Relaxed surfaces of Ca3TeSe2 (Pmmn)

Miller indices refer to the conventional cell with roughly a = 4.3 Å, b = 6.1 Å, c = 12.9 Å. A slab's termination, or an adsorbate's site, needn't be the most stable one. Unless it was free, the lattice is the bulk crystal's, which may come from another functional.

A (010) slab (12 Ca, 8 Se and 4 Te atoms), relaxed in r2SCAN+rVV10:
24
Lattice="4.2645 0 0 0 12.8753 0 0 0 24.1386" pbc="T T F"
Te 1.066 1.091 7.253
Ca 3.198 11.635 7.531
Ca 3.198 3.381 7.639
Se 1.066 5.432 7.584
Se 1.066 9.56 7.552
Ca 3.198 7.501 7.716
Ca 1.066 1.213 10.435
Ca 1.066 5.376 10.55
Se 3.198 3.294 10.556
Se 3.198 7.467 10.618
Ca 1.066 9.525 10.557
Te 3.198 11.792 10.58
Se 1.066 5.408 13.521
Te 1.066 1.083 13.559
Ca 3.198 3.35 13.581
Ca 3.198 7.499 13.589
Se 1.066 9.582 13.582
Ca 3.198 11.662 13.703
Ca 1.066 5.374 16.422
Ca 1.066 9.494 16.5
Ca 1.066 1.241 16.607
Se 3.198 3.315 16.587
Se 3.198 7.444 16.555
Te 3.198 11.784 16.886

A (103) slab (24 Ca, 16 Se and 8 Te atoms), relaxed in r2SCAN+rVV10:
48
Lattice="6.079 0 0 0 18.1508 0 0 0 24.3446" pbc="T T F"
Te 4.559 6.104 7.308
Te 1.52 9.233 7.378
Ca 1.52 5.963 7.538
Ca 4.559 2.931 7.614
Se 1.52 2.955 7.558
Ca 4.559 9.332 7.732
Se 4.559 12.292 7.727
Se 4.559 18.139 7.67
Ca 1.52 0.01 7.836
Ca 1.52 12.342 7.823
Se 1.52 15.237 7.753
Ca 4.559 15.205 7.876
Ca 1.52 2.973 10.514
Te 1.52 6.161 10.605
Ca 4.559 6.264 10.594
Se 4.559 9.239 10.643
Ca 1.52 9.293 10.608
Ca 4.559 18.12 10.613
Se 1.52 0.007 10.732
Te 4.559 3.105 10.671
Se 1.52 12.232 10.716
Ca 4.559 12.215 10.667
Ca 1.52 15.203 10.725
Se 4.559 15.18 10.772
Se 4.559 6.236 13.613
Se 1.52 9.214 13.573
Ca 4.559 9.191 13.62
Se 4.559 12.162 13.628
Te 4.559 0.082 13.74
Te 1.52 3.138 13.674
Ca 1.52 6.273 13.731
Ca 1.52 12.179 13.678
Ca 4.559 15.1 13.737
Se 1.52 15.154 13.702
Ca 4.559 3.27 13.831
Ca 1.52 18.129 13.751
Ca 4.559 6.233 16.509
Ca 1.52 9.189 16.469
Ca 4.559 12.052 16.522
Se 4.559 9.157 16.591
Se 1.52 12.102 16.618
Ca 1.52 15.062 16.612
Ca 1.52 3.312 16.731
Se 1.52 6.254 16.675
Ca 4.559 0.28 16.807
Se 4.559 3.288 16.787
Te 1.52 0.139 17.036
Te 4.559 15.161 16.967

A (102) slab (18 Ca, 12 Se and 6 Te atoms), relaxed in r2SCAN+rVV10:
36
Lattice="6.079 0 0 0 15.4441 0 0 0 25.2886" pbc="T T F"
Te 4.559 7.821 7.18
Ca 1.52 7.517 7.517
Se 1.52 4.798 8.209
Ca 4.559 4.857 8.229
Se 4.559 2.041 8.916
Ca 1.52 2.061 9.093
Se 1.52 14.668 9.473
Ca 4.559 14.667 9.573
Se 4.559 11.802 9.956
Ca 1.52 11.884 10.055
Te 1.52 8.743 10.345
Ca 4.559 8.879 10.281
Ca 1.52 5.536 11.09
Te 4.559 5.738 11.168
Ca 4.559 2.648 11.806
Se 1.52 2.692 11.926
Ca 1.52 15.23 12.419
Se 4.559 15.207 12.401
Se 1.52 12.285 12.888
Ca 4.559 12.262 12.87
Se 4.559 9.355 13.363
Ca 1.52 9.399 13.483
Te 1.52 6.309 14.12
Ca 4.559 6.512 14.199
Te 4.559 3.304 14.943
Ca 1.52 3.168 15.007
Ca 4.559 0.164 15.234
Se 1.52 0.245 15.332
Ca 1.52 12.825 15.716
Se 4.559 12.823 15.816
Ca 4.559 9.986 16.196
Se 1.52 10.006 16.373
Ca 1.52 7.19 17.06
Se 4.559 7.249 17.08
Ca 4.559 4.53 17.772
Te 1.52 4.226 18.109
